Relaxed structures: Pnma LaYO3(110) on P-4m2 AlInP2(100) [zincblende (110)]

2 cells of LaYO3(110) on 5 of AlInP2(100), with [001] along [001]; the film is strained by −3.1% and −4.2% in the plane and +3.2% along its normal. The learned potential PET-MAD placed the film on the substrate, for up to three pairs of terminations. DFT then relaxed up to 6 Å on each side of the interface, with the rest of the substrate held and the rest of the film rigid, and the same atoms of each slab alone.

The interface (25 Al, 25 In, 32 La, 96 O, 50 P and 32 Y atoms), relaxed in r2SCAN+rVV10:
260
Lattice="0 5.688 0 -19.9981 0 0 0 0 53.76" pbc="T T F"
P -18.003 3.938 6.888
P -14.004 3.938 6.888
P -10.004 3.938 6.888
P -6.004 3.938 6.888
P -2.005 3.938 6.888
In -16.004 5.266 7.47
In -12.005 5.266 7.47
In -8.005 5.266 7.47
In -4.005 5.266 7.47
In -0.006 5.266 7.47
P -15.999 1.528 9.025
P -11.999 1.528 9.025
P -8 1.528 9.025
P -4 1.528 9.025
P 0 1.528 9.025
Al -17.997 2.82 8.976
Al -13.998 2.82 8.976
Al -9.998 2.82 8.976
Al -5.999 2.82 8.976
Al -1.999 2.82 8.976
P -17.997 4.105 11.018
P -13.997 4.105 11.018
P -9.998 4.105 11.018
P -5.998 4.105 11.018
P -1.998 4.105 11.018
In -19.996 5.67 11.066
In -15.996 5.67 11.066
In -11.996 5.67 11.066
In -7.997 5.67 11.066
In -3.997 5.67 11.066
P -15.998 1.55 13.034
P -11.999 1.55 13.034
P -7.999 1.55 13.034
P -4 1.55 13.034
P 0 1.55 13.034
Al -17.998 2.844 13.034
Al -13.999 2.844 13.034
Al -9.999 2.844 13.034
Al -5.999 2.844 13.034
Al -2 2.844 13.034
In -15.998 0 15.034
In -11.999 0 15.034
In -7.999 0 15.034
In -4 0 15.034
In 0 0 15.034
P -17.998 4.138 15.034
P -13.999 4.138 15.034
P -9.999 4.138 15.034
P -5.999 4.138 15.034
P -2 4.138 15.034
P -15.998 1.55 17.033
P -11.999 1.55 17.033
P -7.999 1.55 17.033
P -4 1.55 17.033
P 0 1.55 17.033
Al -17.998 2.844 17.033
Al -13.999 2.844 17.033
Al -9.999 2.844 17.033
Al -5.999 2.844 17.033
Al -2 2.844 17.033
In -15.998 0 19.033
In -11.999 0 19.033
In -7.999 0 19.033
In -4 0 19.033
In 0 0 19.033
P -17.998 4.138 19.033
P -13.999 4.138 19.033
P -9.999 4.138 19.033
P -5.999 4.138 19.033
P -2 4.138 19.033
P -15.979 1.509 21.046
P -7.997 1.549 21.041
P -3.985 1.591 21.021
Al -18.034 2.763 20.963
Al -13.982 2.822 21.049
Al -9.976 2.827 20.985
Al -5.997 2.856 21.019
P -11.984 1.523 21.064
P -0.05 1.529 21.068
Al -2.008 2.949 21.122
P -18.088 4.13 22.88
P -5.983 4.258 22.929
In -16.007 5.506 22.945
In -3.914 0.079 23.037
P -9.912 4.149 22.959
In -11.955 5.614 23.041
In -7.935 0.094 23.12
In -0.138 5.669 23.109
P -13.929 4.029 23.162
P -2.046 4.051 23.24
Al -9.901 2.422 24.509
Al -18.017 2.489 24.487
P -16.007 1.431 24.88
Al -6.188 2.993 24.868
Al -13.826 2.389 24.969
P -4.225 1.659 25.061
P -11.749 1.25 25.22
P -19.714 1.211 25.309
P -7.979 1.459 25.287
Al -1.891 2.084 25.724
O -6.04 3.823 26.436
La -3.853 4.841 26.62
La -14.707 5.072 26.604
O -14.072 2.811 26.663
O -1.846 3.513 26.741
O -2.143 0.778 26.956
O -16.75 4.225 27.241
Y -6.018 1.987 27.743
Y -16.226 2.213 27.748
O -12.857 5.502 27.75
Y -0.56 5.112 27.781
Y -10.805 5.028 27.917
O -4.756 0.365 28.405
O -15.14 0.498 28.645
O -17.854 1.366 28.753
La -12.897 1.984 28.771
O -7.599 1.337 28.916
La -2.611 2.1 28.911
O -9.19 4.016 28.966
O -10.718 0.95 29.212
O -2.292 4.431 29.198
O -19.425 4.148 29.341
O -0.708 1.002 29.37
O -5.13 3.211 29.371
La -7.187 4.86 29.44
O -15.129 3.199 29.516
La -17.199 4.989 29.469
O -11.923 3.939 29.56
Y -9.186 2.165 30.208
Y -13.969 4.939 30.237
Y -19.107 2.2 30.298
Y -4.058 4.991 30.342
O -13.041 1.091 30.987
O -3.161 1.163 31.025
O -5.909 0.001 31.336
La -0.867 5.1 31.285
O -7.537 3.273 31.424
La -10.879 5.058 31.395
O -15.814 5.634 31.387
O -17.536 3.206 31.547
O -8.803 0.41 31.606
O -18.821 0.448 31.693
La -15.477 2.201 31.836
La -5.51 2.212 31.847
O -0.549 2.878 31.903
O -10.441 2.842 31.978
O -13.452 3.921 32.19
O -3.515 3.901 32.18
Y -12.363 2.126 32.88
Y -2.364 2.126 32.88
Y -17.363 4.97 32.879
Y -7.364 4.97 32.879
O -11.26 0.32 33.528
O -1.261 0.32 33.528
O -14.235 1.393 33.849
O -4.236 1.393 33.849
La -19.222 2.027 33.886
La -9.223 2.027 33.886
O -15.86 3.882 34.094
O -5.861 3.882 34.094
O -17.176 1.046 34.209
O -7.177 1.046 34.209
La -13.806 4.873 34.419
La -3.807 4.873 34.419
O -18.802 4.233 34.456
O -8.803 4.233 34.456
O -11.776 3.176 34.774
O -1.777 3.176 34.774
Y -15.67 2.127 35.428
Y -5.671 2.127 35.428
Y -10.671 4.97 35.428
Y -0.672 4.97 35.428
O -19.564 1.078 36.083
O -9.565 1.078 36.083
O -12.539 0.017 36.399
O -2.54 0.017 36.399
La -17.536 5.069 36.437
La -7.537 5.069 36.437
O -14.165 3.204 36.652
O -4.166 3.204 36.652
O -15.477 0.367 36.756
O -5.478 0.367 36.756
La -12.115 2.223 36.97
La -2.116 2.223 36.97
O -17.105 2.861 37.008
O -7.106 2.861 37.008
O -10.08 3.93 37.325
O -0.081 3.93 37.325
Y -18.974 2.126 37.979
Y -8.976 2.126 37.979
Y -13.976 4.97 37.977
Y -3.977 4.97 37.977
O -17.872 0.32 38.627
O -7.872 0.32 38.627
O -10.848 1.393 38.948
O -0.849 1.393 38.948
La -15.835 2.027 38.984
La -5.836 2.027 38.984
O -12.473 3.882 39.193
O -2.474 3.882 39.193
O -13.789 1.046 39.308
O -3.79 1.046 39.308
La -10.419 4.873 39.518
La -0.42 4.873 39.518
O -15.415 4.233 39.555
O -5.416 4.233 39.555
O -18.388 3.176 39.873
O -8.389 3.176 39.873
Y -12.283 2.127 40.527
Y -2.284 2.127 40.527
Y -17.282 4.97 40.526
Y -7.283 4.97 40.526
O -16.177 1.078 41.182
O -6.178 1.078 41.182
O -19.142 0.035 41.475
O -9.143 0.035 41.475
La -14.128 5.06 41.509
La -4.128 5.06 41.509
O -10.782 3.284 41.7
O -0.783 3.284 41.7
O -12.082 0.346 41.827
O -2.083 0.346 41.827
La -18.764 2.233 42.053
La -8.765 2.233 42.053
O -13.738 2.848 42.077
O -3.739 2.848 42.077
O -16.611 3.946 42.419
O -6.612 3.946 42.419
Y -15.599 2.114 43.038
Y -5.6 2.114 43.038
Y -10.544 5.02 43.12
Y -0.545 5.02 43.12
O -14.449 0.32 43.736
O -4.45 0.32 43.736
La -12.456 2.131 44.042
La -2.457 2.131 44.042
O -10.317 1.285 44.104
O -0.318 1.285 44.104
O -17.436 1.363 44.142
O -7.436 1.363 44.142
O -18.944 3.866 44.176
O -8.945 3.866 44.176
O -11.938 4.24 44.652
O -1.939 4.24 44.652
La -16.852 4.806 44.7
La -6.853 4.806 44.7
O -14.893 3.274 44.924
O -4.894 3.274 44.924
Y -18.911 2.228 45.462
Y -8.912 2.228 45.462
Y -13.669 5.145 45.553
Y -3.67 5.145 45.553
O -13.108 1.442 46.225
O -3.109 1.442 46.225
O -15.587 0.02 46.58
O -5.588 0.02 46.58
O -17.311 3.087 46.583
O -7.312 3.087 46.583
La -15.282 2.168 46.947
La -5.283 2.168 46.947

The strained slab of Pnma LaYO3(110) alone (32 La, 96 O and 32 Y atoms), relaxed in r2SCAN+rVV10:
160
Lattice="0 5.688 0 -19.9981 0 0 0 0 33.6" pbc="T T F"
La -14.314 4.986 6.634
La -4.315 4.986 6.634
O -12.28 0.282 6.906
O -2.28 0.283 6.906
O -14.076 2.805 6.885
O -4.077 2.806 6.885
O -16.534 4.284 7.271
O -6.535 4.284 7.271
Y -15.994 2.292 7.914
Y -5.995 2.292 7.914
Y -10.7 5.097 8.024
Y -0.701 5.098 8.024
O -14.766 0.443 8.606
O -4.767 0.444 8.606
O -17.723 1.393 8.825
O -7.724 1.393 8.825
La -12.798 1.962 8.798
La -2.799 1.962 8.798
O -10.7 1.022 9.332
O -0.701 1.022 9.332
O -12.241 4.234 9.276
O -2.242 4.235 9.277
O -19.34 4.125 9.404
O -9.341 4.125 9.404
La -17.181 4.974 9.467
La -7.182 4.974 9.467
O -15.189 3.18 9.724
O -5.19 3.18 9.724
Y -19.097 2.173 10.371
Y -9.098 2.173 10.371
Y -14.036 4.955 10.461
Y -4.037 4.955 10.461
O -13.041 1.104 11.082
O -3.042 1.104 11.082
La -10.869 5.073 11.434
La -0.87 5.073 11.434
O -15.889 5.682 11.43
O -5.89 5.682 11.431
O -17.558 3.193 11.663
O -7.559 3.193 11.663
O -18.839 0.433 11.784
O -8.84 0.433 11.784
La -15.505 2.21 11.984
La -5.506 2.21 11.984
O -10.506 2.872 12.012
O -0.507 2.872 12.012
O -13.449 3.92 12.31
O -3.45 3.92 12.31
Y -12.35 2.118 12.975
Y -2.351 2.118 12.975
Y -17.351 4.962 12.974
Y -7.352 4.962 12.974
O -11.247 0.312 13.624
O -1.248 0.312 13.624
O -14.222 1.385 13.944
O -4.223 1.385 13.944
La -19.209 2.019 13.981
La -9.21 2.019 13.981
O -15.848 3.873 14.189
O -5.848 3.873 14.189
O -17.163 1.038 14.304
O -7.164 1.038 14.304
La -13.793 4.864 14.514
La -3.794 4.864 14.514
O -18.79 4.225 14.552
O -8.791 4.225 14.552
O -11.764 3.168 14.87
O -1.765 3.168 14.87
Y -15.658 2.119 15.524
Y -5.659 2.119 15.524
Y -10.658 4.962 15.523
Y -0.659 4.962 15.523
O -19.552 1.07 16.178
O -9.553 1.07 16.178
O -12.526 0.009 16.494
O -2.527 0.009 16.494
La -17.523 5.06 16.532
La -7.524 5.06 16.532
O -14.152 3.196 16.748
O -4.153 3.196 16.748
O -15.465 0.359 16.851
O -5.466 0.359 16.851
La -12.103 2.215 17.066
La -2.104 2.215 17.066
O -17.093 2.852 17.103
O -7.094 2.852 17.103
O -10.068 3.922 17.421
O -0.069 3.922 17.421
Y -18.962 2.118 18.074
Y -8.963 2.118 18.074
Y -13.964 4.962 18.073
Y -3.965 4.962 18.073
O -17.859 0.312 18.723
O -7.86 0.312 18.723
O -10.835 1.385 19.044
O -0.836 1.385 19.044
La -15.822 2.019 19.08
La -5.823 2.019 19.08
O -12.46 3.873 19.288
O -2.461 3.873 19.288
O -13.776 1.038 19.403
O -3.777 1.038 19.403
La -10.406 4.864 19.613
La -0.407 4.864 19.613
O -15.402 4.225 19.651
O -5.403 4.225 19.651
O -18.376 3.168 19.969
O -8.377 3.168 19.969
Y -12.27 2.119 20.622
Y -2.271 2.119 20.622
Y -17.27 4.962 20.622
Y -7.271 4.962 20.622
O -16.165 1.07 21.277
O -6.166 1.07 21.277
O -19.129 0.027 21.57
O -9.13 0.027 21.57
La -14.115 5.052 21.604
La -4.116 5.052 21.604
O -10.769 3.276 21.795
O -0.77 3.276 21.795
O -12.07 0.337 21.923
O -2.071 0.337 21.923
La -18.752 2.224 22.148
La -8.753 2.224 22.148
O -13.726 2.84 22.172
O -3.727 2.84 22.172
O -16.599 3.938 22.514
O -6.6 3.938 22.514
Y -15.586 2.106 23.133
Y -5.587 2.106 23.133
Y -10.531 5.012 23.215
Y -0.532 5.012 23.215
O -14.437 0.311 23.831
O -4.438 0.311 23.831
La -12.443 2.123 24.137
La -2.444 2.123 24.137
O -10.305 1.277 24.199
O -0.306 1.277 24.199
O -17.423 1.355 24.237
O -7.424 1.355 24.237
O -18.932 3.857 24.271
O -8.933 3.857 24.271
O -11.926 4.232 24.747
O -1.927 4.232 24.747
La -16.839 4.798 24.795
La -6.84 4.798 24.795
O -14.88 3.266 25.019
O -4.881 3.266 25.019
Y -18.899 2.22 25.557
Y -8.9 2.22 25.557
Y -13.656 5.137 25.649
Y -3.657 5.137 25.649
O -13.096 1.434 26.32
O -3.097 1.434 26.32
O -15.574 0.012 26.676
O -5.575 0.012 26.676
O -17.298 3.078 26.679
O -7.299 3.078 26.679
La -15.269 2.16 27.042
La -5.27 2.16 27.042

The interface (25 Al, 25 In, 32 La, 96 O, 50 P and 32 Y atoms), relaxed in r2SCAN+rVV10:
260
Lattice="0 5.688 0 -19.9981 0 0 0 0 53.76" pbc="T T F"
P -16.001 1.447 6.688
P -12.002 1.447 6.688
P -8.002 1.447 6.688
P -4.002 1.447 6.688
P -0.003 1.447 6.688
Al -18 2.474 7.362
Al -14.001 2.474 7.362
Al -10.001 2.474 7.362
Al -6.002 2.474 7.362
Al -2.002 2.474 7.362
In -15.997 0.021 8.813
In -11.997 0.021 8.813
In -7.998 0.021 8.813
In -3.998 0.021 8.813
In 0.002 0.021 8.813
P -17.998 4.163 8.981
P -13.998 4.163 8.981
P -9.999 4.163 8.981
P -5.999 4.163 8.981
P -2 4.163 8.981
P -15.997 1.526 10.9
P -11.998 1.526 10.9
P -7.998 1.526 10.9
P -3.999 1.526 10.9
P 0.001 1.526 10.9
Al -17.997 2.829 10.957
Al -13.997 2.829 10.957
Al -9.998 2.829 10.957
Al -5.998 2.829 10.957
Al -1.998 2.829 10.957
In -15.998 0 12.929
In -11.999 0 12.929
In -7.999 0 12.929
In -4 0 12.929
In 0 0 12.929
P -17.998 4.138 12.929
P -13.999 4.138 12.929
P -9.999 4.138 12.929
P -5.999 4.138 12.929
P -2 4.138 12.929
P -15.998 1.55 14.929
P -11.999 1.55 14.929
P -7.999 1.55 14.929
P -4 1.55 14.929
P 0 1.55 14.929
Al -17.998 2.844 14.929
Al -13.999 2.844 14.929
Al -9.999 2.844 14.929
Al -5.999 2.844 14.929
Al -2 2.844 14.929
In -15.998 0 16.929
In -11.999 0 16.929
In -7.999 0 16.929
In -4 0 16.929
In 0 0 16.929
P -17.998 4.138 16.929
P -13.999 4.138 16.929
P -9.999 4.138 16.929
P -5.999 4.138 16.929
P -2 4.138 16.929
P -15.998 1.55 18.929
P -11.999 1.55 18.929
P -7.999 1.55 18.929
P -4 1.55 18.929
P 0 1.55 18.929
Al -17.998 2.844 18.929
Al -13.999 2.844 18.929
Al -9.999 2.844 18.929
Al -5.999 2.844 18.929
Al -2 2.844 18.929
P -13.984 4.202 20.804
P -18.012 4.125 20.938
P -9.982 4.118 20.938
P -5.962 4.15 20.901
In -16.034 5.68 20.915
In -11.931 5.684 20.886
In -7.993 5.673 20.944
In -0.029 5.675 20.923
P -2.036 4.126 20.98
In -3.997 0.088 21.064
Al -13.965 2.794 22.668
P -15.971 1.547 22.93
P -19.972 1.617 22.913
P -11.931 1.573 22.889
P -8.046 1.599 22.901
Al -6.022 2.851 22.898
Al -17.945 2.871 22.972
Al -2.03 2.863 23.042
Al -9.962 2.957 23.027
P -4.011 1.505 23.246
In -11.974 5.32 24.442
In -19.884 5.443 24.525
P -13.908 3.867 24.65
P -6.294 4.224 24.723
In -15.803 5.402 24.653
In -8.217 0.213 24.969
P -17.895 4.055 25.02
P -1.764 3.982 25.133
In -4.01 5.123 25.133
P -9.994 4.058 25.198
La -5.468 2.24 26.742
O -15.43 0.147 26.759
O -7.775 1.155 26.833
La -15.713 2.431 26.755
O -4.869 0.11 26.977
O -3.597 3.368 27.218
O -17.894 1.558 27.439
O -13.683 3.309 27.388
Y -17.363 5.252 27.906
Y -1.826 2.494 28.04
Y -7.172 5.077 27.965
Y -11.905 2.474 28.087
O -6.114 3.295 28.689
O -16.131 3.473 28.769
O -19.016 4.366 28.908
O -8.872 4.326 28.963
La -14.09 4.986 28.958
La -3.948 4.979 29.029
O -10.525 1.408 29.418
O -3.418 1.562 29.396
O -0.606 1.441 29.499
O -13.371 1.492 29.475
O -11.931 4.019 29.47
O -1.904 4.01 29.473
La -8.403 2.19 29.613
La -18.404 2.279 29.596
O -16.384 0.488 29.743
O -6.397 0.464 29.687
Y -10.325 5.143 30.44
Y -15.25 2.24 30.533
Y -5.24 2.216 30.532
Y -0.308 5.178 30.469
O -14.278 4.086 31.187
O -4.326 4.063 31.217
La -12.093 2.348 31.51
La -2.063 2.363 31.491
O -7.111 2.943 31.506
O -17.078 2.957 31.565
O -18.759 0.489 31.737
O -8.736 0.517 31.673
O -10.019 3.387 31.824
O -0.041 3.418 31.871
La -16.704 5.181 32.048
O -11.688 0.147 32.118
O -1.739 0.155 32.098
La -6.714 5.16 32.062
O -14.656 1.201 32.392
O -4.72 1.159 32.38
Y -18.567 2.241 33.066
Y -8.568 2.241 33.066
Y -13.566 5.086 33.068
Y -3.567 5.086 33.068
O -12.463 3.28 33.716
O -2.464 3.28 33.716
O -15.438 4.352 34.037
O -5.439 4.352 34.037
La -10.427 4.986 34.073
La -0.427 4.986 34.073
O -17.064 1.153 34.282
O -7.064 1.153 34.282
O -18.379 4.005 34.396
O -8.38 4.005 34.396
O -10.007 1.504 34.644
O -0.008 1.504 34.644
La -15.009 2.144 34.606
La -5.01 2.144 34.606
O -12.98 0.448 34.962
O -2.981 0.448 34.962
Y -11.874 2.241 35.615
Y -1.875 2.241 35.615
Y -16.874 5.087 35.616
Y -6.875 5.087 35.616
O -10.769 4.037 36.27
O -0.77 4.037 36.27
La -18.739 2.34 36.624
La -8.74 2.34 36.624
O -13.742 2.976 36.586
O -3.743 2.976 36.586
O -15.368 0.475 36.84
O -5.369 0.475 36.84
O -16.681 3.327 36.943
O -6.682 3.327 36.943
O -18.309 0.132 37.195
O -8.31 0.132 37.195
La -13.319 5.182 37.158
La -3.32 5.182 37.158
O -11.284 1.201 37.513
O -1.285 1.201 37.513
Y -15.18 2.241 38.165
Y -5.181 2.241 38.165
Y -10.179 5.086 38.166
Y -0.18 5.086 38.166
O -19.075 3.28 38.815
O -9.076 3.28 38.815
O -12.051 4.352 39.136
O -2.052 4.352 39.136
La -17.038 4.986 39.172
La -7.039 4.986 39.172
O -13.676 1.153 39.38
O -3.677 1.153 39.38
O -14.992 4.005 39.495
O -4.993 4.005 39.495
O -16.618 1.504 39.743
O -6.619 1.504 39.743
La -11.622 2.144 39.705
La -1.623 2.144 39.705
O -19.592 0.448 40.061
O -9.593 0.448 40.061
Y -18.486 2.241 40.714
Y -8.487 2.241 40.714
Y -13.486 5.087 40.715
Y -3.487 5.087 40.715
O -17.381 4.037 41.369
O -7.382 4.037 41.369
La -15.331 2.331 41.696
La -5.332 2.331 41.696
O -10.346 2.995 41.663
O -0.347 2.995 41.663
O -11.985 0.555 41.887
O -1.986 0.555 41.887
O -13.286 3.305 42.015
O -3.287 3.305 42.015
La -19.968 5.192 42.24
La -9.969 5.192 42.24
O -14.942 0.119 42.264
O -4.943 0.119 42.264
O -17.815 1.218 42.606
O -7.816 1.218 42.606
Y -16.802 5.073 43.225
Y -6.803 5.073 43.225
Y -11.747 2.292 43.307
Y -1.748 2.292 43.307
O -15.653 3.279 43.923
O -5.654 3.279 43.923
La -13.659 5.09 44.229
La -3.66 5.09 44.229
O -11.521 4.245 44.291
O -1.522 4.245 44.291
O -18.639 4.322 44.329
O -8.64 4.322 44.329
O -10.149 1.137 44.363
O -0.15 1.137 44.363
O -13.142 1.512 44.84
O -3.143 1.512 44.84
La -18.055 2.077 44.888
La -8.056 2.077 44.888
O -16.096 0.546 45.111
O -6.097 0.546 45.111
Y -10.116 5.188 45.649
Y -0.117 5.188 45.649
Y -14.872 2.417 45.741
Y -4.873 2.417 45.741
O -14.312 4.402 46.412
O -4.313 4.402 46.412
O -18.514 0.358 46.771
O -8.515 0.358 46.771
O -16.791 2.979 46.768
O -6.791 2.979 46.768
La -16.485 5.127 47.134
La -6.486 5.127 47.134
